Relaxed surfaces of W30B32Al4Ge2Ba (Cmmm)

Miller indices refer to the conventional cell with roughly a = 6.3 Å, b = 6.2 Å, c = 40.0 Å. A slab's termination, or an adsorbate's site, needn't be the most stable one. Unless it was free, the lattice is the bulk crystal's, which may come from another functional.

A (001) slab with Ba beyond the crystal's formula (Al4B32Ba2Ge2W30), relaxed in r2SCAN:
70
Lattice="4.4118 0 0 0.0018 4.4118 0 0 0 55.7831" pbc="T T F"
Ba 0 0 8.28
Ge 2.207 2.206 9.474
Al 2.206 0 10.954
Al 0.001 2.206 10.954
W 0 0 12.62
W 2.207 2.206 12.657
B 2.206 0 13.323
B 0.001 2.206 13.323
B 1.107 1.106 14.35
B 3.307 3.306 14.35
W 3.316 1.096 15.075
W 1.098 3.316 15.075
W 1.106 1.106 16.843
W 3.307 3.306 16.843
B 3.312 1.101 17.551
B 1.102 3.311 17.551
B 2.206 0 18.599
B 0.001 2.206 18.599
W 0 0 19.296
W 2.207 2.206 19.295
W 2.206 0 21.083
W 0.001 2.206 21.083
B 0 0 21.786
B 2.207 2.206 21.786
B 3.31 1.103 22.836
B 1.104 3.309 22.836
W 1.104 1.103 23.514
W 3.31 3.308 23.514
W 3.309 1.103 25.339
W 1.104 3.309 25.339
B 1.103 1.103 26.016
B 3.31 3.309 26.016
B 0 0 27
B 2.207 2.206 27
W 2.206 0 27.892
W 0.001 2.206 27.892
B 0 0 28.783
B 2.207 2.206 28.783
B 1.103 1.103 29.767
B 3.31 3.309 29.767
W 3.309 1.103 30.444
W 1.104 3.309 30.444
W 1.104 1.103 32.269
W 3.31 3.308 32.269
B 3.31 1.103 32.947
B 1.104 3.309 32.947
B 0 0 33.997
B 2.207 2.206 33.997
W 2.206 0 34.7
W 0.001 2.206 34.7
W 0 0 36.487
W 2.207 2.206 36.488
B 2.206 0 37.184
B 0.001 2.206 37.184
B 3.312 1.101 38.233
B 1.102 3.311 38.233
W 1.106 1.106 38.94
W 3.307 3.306 38.94
W 3.316 1.096 40.708
W 1.098 3.316 40.708
B 1.107 1.106 41.433
B 3.307 3.306 41.433
B 2.206 0 42.46
B 0.001 2.206 42.46
W 2.207 2.206 43.126
W 0 0 43.163
Al 2.206 0 44.829
Al 0.001 2.206 44.829
Ge 2.207 2.206 46.309
Ba 0 0 47.503
